Relaxed structures: Fm-3m Au(111) on F-43m BeS(100)

10 cells of Au(111) on 6 of BeS(100), with [1-21] along [001]; the film is strained by +0.4% and −3.4% in the plane and +2.1% along its normal. The learned potential PET-MAD placed the film on the substrate, for up to three pairs of terminations. DFT then relaxed up to 6 Å on each side of the interface, with the rest of the substrate held and the rest of the film rigid, and the same atoms of each slab alone.

The interface (Au50Be48S48), relaxed in r2SCAN+rVV10:
146
Lattice="3.4399 3.4399 0 -10.3196 10.3196 0 0 0 43.2" pbc="T T F"
Be 0 0.002 6.762
Be -3.439 3.442 6.762
Be -6.879 6.881 6.762
S -0.003 1.859 6.926
S 0 5.022 6.928
S -3.442 5.299 6.926
S -3.439 8.462 6.928
S -6.882 8.739 6.926
S -6.879 11.902 6.928
Be 1.719 1.719 8.179
Be -1.721 5.159 8.179
Be 1.721 5.157 8.18
Be -5.161 8.598 8.179
Be -1.719 8.596 8.18
Be -5.159 12.036 8.18
S -1.726 3.438 9.404
S 1.726 3.439 9.404
S -5.165 6.878 9.404
S -1.714 6.878 9.404
S -8.605 10.318 9.404
S -5.154 10.318 9.404
Be 0 0 10.622
Be -3.44 3.44 10.622
Be 0.001 3.44 10.613
Be -6.88 6.88 10.622
Be -3.439 6.88 10.613
Be -6.879 10.32 10.613
S 0 1.72 11.817
S -3.44 5.16 11.817
S 0 5.16 11.817
S -6.88 8.6 11.817
S -3.44 8.6 11.817
S -6.88 12.04 11.817
Be -1.72 1.72 13.033
Be 1.72 1.72 13.033
Be -5.16 5.16 13.033
Be -1.72 5.16 13.033
Be -8.6 8.6 13.033
Be -5.16 8.6 13.033
S -1.72 3.44 14.249
S 1.72 3.44 14.249
S -5.16 6.88 14.249
S -1.72 6.88 14.249
S -8.6 10.32 14.249
S -5.16 10.32 14.249
Be 0 0 15.465
Be -3.44 3.44 15.465
Be 0 3.44 15.465
Be -6.88 6.88 15.465
Be -3.44 6.88 15.465
Be -6.88 10.32 15.465
S 0 1.72 16.682
S -3.44 5.16 16.682
S 0 5.16 16.682
S -6.88 8.6 16.682
S -3.44 8.6 16.682
S -6.88 12.04 16.682
Be -1.72 1.72 17.898
Be 1.72 1.72 17.898
Be -5.16 5.16 17.898
Be -1.72 5.16 17.898
Be -8.6 8.6 17.898
Be -5.16 8.6 17.898
S -1.72 3.44 19.114
S 1.72 3.44 19.114
S -5.16 6.88 19.114
S -1.72 6.88 19.114
S -8.6 10.32 19.114
S -5.16 10.32 19.114
Be 0 0 20.315
Be -3.442 3.443 20.328
Be -0.003 3.438 20.319
Be -6.877 6.877 20.327
Be -3.44 6.88 20.334
Be -6.877 10.322 20.318
S -0.009 1.717 21.521
S -0.007 5.157 21.529
S -6.872 8.604 21.527
S -6.872 12.043 21.521
S -3.444 5.16 21.556
S -3.433 8.6 21.555
Be 1.72 1.719 22.714
Be 1.706 5.125 22.738
Be -8.586 8.634 22.735
Be -5.159 5.16 22.787
Be -1.712 5.154 22.757
Be -5.166 8.607 22.754
S -1.767 3.412 23.948
S 1.795 3.419 23.939
S -8.674 10.339 23.936
S -5.109 10.348 23.947
S -1.652 6.848 23.991
S -5.228 6.915 23.988
Be 0.018 3.254 24.775
Be -3.441 6.884 24.83
Be -6.895 10.503 24.767
Au -1.705 3.461 26.613
Au -0.998 6.247 26.615
Au -5.848 7.53 26.616
Au -5.145 10.317 26.614
Au 0.345 1.396 26.663
Au 1.055 4.144 26.741
Au -7.898 9.636 26.744
Au -7.198 12.372 26.664
Au -3.74 5.519 26.777
Au -3.107 8.256 26.776
Au -1.216 1.887 29.12
Au 1.536 2.56 29.149
Au -3.285 3.914 29.11
Au -0.553 4.638 29.076
Au -7.412 8.047 29.083
Au -4.692 8.764 29.116
Au -9.493 10.138 29.133
Au -6.723 10.824 29.127
Au -5.363 6.012 29.158
Au -2.594 6.686 29.178
Au -0.068 3.042 31.526
Au 2.684 3.73 31.526
Au -2.132 5.106 31.526
Au 0.62 5.794 31.526
Au -4.196 7.17 31.526
Au -1.444 7.858 31.526
Au -6.259 9.234 31.526
Au -3.508 9.922 31.526
Au -8.323 11.298 31.526
Au -5.572 11.986 31.526
Au 0.393 1.436 33.951
Au -1.671 3.5 33.951
Au 1.081 4.188 33.951
Au -3.735 5.564 33.951
Au -0.983 6.252 33.951
Au -5.799 7.627 33.951
Au -3.047 8.315 33.951
Au -7.863 9.691 33.951
Au -5.111 10.379 33.951
Au -7.175 12.443 33.951
Au -1.207 1.903 36.44
Au 1.545 2.591 36.44
Au -3.271 3.967 36.44
Au -0.519 4.654 36.44
Au -5.335 6.03 36.44
Au -2.583 6.718 36.44
Au -7.399 8.094 36.44
Au -4.647 8.782 36.44
Au -9.463 10.158 36.44
Au -6.711 10.846 36.44

The strained slab of Fm-3m Au(111) alone (Au50), relaxed in r2SCAN+rVV10:
50
Lattice="3.4399 3.4399 0 -10.3196 10.3196 0 0 0 23.04" pbc="T T F"
Au 0.348 1.384 6.664
Au -1.716 3.448 6.662
Au 1.036 4.136 6.663
Au -3.779 5.512 6.661
Au -1.027 6.2 6.661
Au -5.843 7.576 6.661
Au -3.091 8.264 6.663
Au -7.906 9.64 6.661
Au -5.155 10.329 6.66
Au -7.219 12.392 6.663
Au -1.239 1.871 9.12
Au 1.514 2.559 9.12
Au -3.303 3.935 9.12
Au -0.551 4.623 9.119
Au -5.367 5.999 9.119
Au -2.615 6.687 9.119
Au -7.431 8.062 9.119
Au -4.679 8.75 9.119
Au -9.493 10.126 9.119
Au -6.742 10.814 9.119
Au -0.081 3.04 11.523
Au 2.671 3.728 11.523
Au -2.145 5.104 11.523
Au 0.607 5.792 11.523
Au -4.209 7.168 11.523
Au -1.457 7.856 11.523
Au -6.273 9.232 11.523
Au -3.521 9.919 11.523
Au -8.337 11.296 11.523
Au -5.585 11.983 11.523
Au 0.38 1.434 13.948
Au -1.684 3.498 13.948
Au 1.068 4.185 13.948
Au -3.748 5.561 13.948
Au -0.996 6.249 13.948
Au -5.812 7.625 13.948
Au -3.06 8.313 13.948
Au -7.876 9.689 13.948
Au -5.124 10.377 13.948
Au -7.188 12.441 13.948
Au -1.22 1.901 16.437
Au 1.532 2.588 16.437
Au -3.284 3.964 16.437
Au -0.532 4.652 16.437
Au -5.348 6.028 16.437
Au -2.596 6.716 16.437
Au -7.412 8.092 16.437
Au -4.66 8.78 16.437
Au -9.476 10.156 16.437
Au -6.724 10.844 16.437

The interface (Au50Be48S48), relaxed in r2SCAN+rVV10:
146
Lattice="3.4399 3.4399 0 -10.3196 10.3196 0 0 0 46.08" pbc="T T F"
S -0.003 5.164 7.099
S -3.443 8.604 7.099
S -6.882 12.043 7.099
Be -1.294 5.158 8.523
Be 1.286 5.158 8.524
Be -4.734 8.598 8.523
Be -2.154 8.598 8.524
Be -8.174 12.038 8.523
Be -5.594 12.038 8.524
S -1.725 3.438 9.617
S 1.72 3.438 9.616
S -5.164 6.878 9.617
S -1.72 6.878 9.616
S -8.604 10.318 9.617
S -5.16 10.318 9.616
Be -0.002 0.022 10.843
Be -0.002 3.416 10.838
Be -3.442 3.462 10.843
Be -6.882 6.902 10.843
Be -3.442 6.855 10.838
Be -6.882 10.295 10.838
S 0 5.157 12.035
S -3.44 8.597 12.035
S -6.879 12.036 12.035
S 0 1.721 12.058
S -3.44 5.16 12.058
S -6.879 8.6 12.058
Be -1.72 1.72 13.255
Be 1.72 1.72 13.255
Be -5.16 5.16 13.255
Be -1.72 5.16 13.255
Be -8.6 8.6 13.255
Be -5.16 8.6 13.255
S -1.72 3.44 14.472
S 1.72 3.44 14.472
S -5.16 6.88 14.472
S -1.72 6.88 14.472
S -8.6 10.32 14.472
S -5.16 10.32 14.472
Be 0 0 15.688
Be -3.44 3.44 15.688
Be 0 3.44 15.688
Be -6.88 6.88 15.688
Be -3.44 6.88 15.688
Be -6.88 10.32 15.688
S 0 1.72 16.904
S -3.44 5.16 16.904
S 0 5.16 16.904
S -6.88 8.6 16.904
S -3.44 8.6 16.904
S -6.88 12.04 16.904
Be -1.72 1.72 18.12
Be 1.72 1.72 18.12
Be -5.16 5.16 18.12
Be -1.72 5.16 18.12
Be -8.6 8.6 18.12
Be -5.16 8.6 18.12
S -1.72 3.44 19.336
S 1.72 3.44 19.336
S -5.16 6.88 19.336
S -1.72 6.88 19.336
S -8.6 10.32 19.336
S -5.16 10.32 19.336
Be 0 0 20.552
Be -3.44 3.44 20.552
Be 0 3.44 20.552
Be -6.88 6.88 20.552
Be -3.44 6.88 20.552
Be -6.88 10.32 20.552
S -6.878 12.04 21.743
S -0.006 1.724 21.761
S -3.44 5.16 21.779
S -0.003 5.161 21.759
S -6.87 8.597 21.763
S -3.436 8.599 21.761
Be -8.585 12.048 22.947
Be -5.171 12.034 22.949
Be -1.702 5.157 22.984
Be 1.701 5.16 22.972
Be -5.138 8.6 22.978
Be -1.737 8.603 22.988
S -8.599 10.322 24.14
S -1.71 3.431 24.213
S 1.722 3.437 24.186
S -5.165 6.889 24.221
S -1.718 6.878 24.21
S -5.155 10.327 24.189
Be 0.019 0.383 25.246
Be -6.895 9.947 25.243
Be 0.017 3.002 25.29
Be -3.433 3.843 25.293
Be -3.44 6.471 25.297
Be -6.89 7.324 25.3
S 0.105 1.664 26.681
S -3.44 5.154 26.712
S -6.99 8.673 26.683
Au -0.045 3.354 29.321
Au 2.711 4.013 29.302
Au -2.076 5.381 29.261
Au 0.658 6.072 29.299
Au -4.163 7.47 29.305
Au -1.432 8.149 29.273
Au -6.22 9.513 29.282
Au -3.462 10.181 29.32
Au -8.271 11.579 29.299
Au -5.557 12.277 29.294
Au 0.468 1.778 31.728
Au -1.607 3.845 31.73
Au 1.159 4.528 31.743
Au -3.659 5.896 31.714
Au -0.918 6.593 31.714
Au -5.729 7.968 31.734
Au -2.965 8.647 31.743
Au -7.787 10.026 31.723
Au -5.042 10.715 31.722
Au -7.101 12.788 31.731
Au -1.108 2.273 34.123
Au 1.644 2.961 34.123
Au -3.172 4.337 34.123
Au -0.42 5.025 34.123
Au -5.236 6.401 34.123
Au -2.484 7.089 34.123
Au -7.3 8.465 34.123
Au -4.548 9.153 34.123
Au -9.364 10.529 34.123
Au -6.612 11.217 34.123
Au -0.647 0.667 36.549
Au -2.711 2.731 36.549
Au 0.041 3.419 36.549
Au -4.775 4.795 36.549
Au -2.023 5.483 36.549
Au -6.839 6.859 36.549
Au -4.087 7.546 36.549
Au -8.903 8.923 36.549
Au -6.151 9.611 36.549
Au -8.215 11.674 36.549
Au 0.505 1.822 39.038
Au -1.559 3.886 39.038
Au 1.192 4.574 39.038
Au -3.623 5.95 39.038
Au -0.871 6.638 39.038
Au -5.687 8.014 39.038
Au -2.935 8.701 39.038
Au -7.751 10.077 39.038
Au -4.999 10.765 39.038
Au -7.063 12.829 39.038
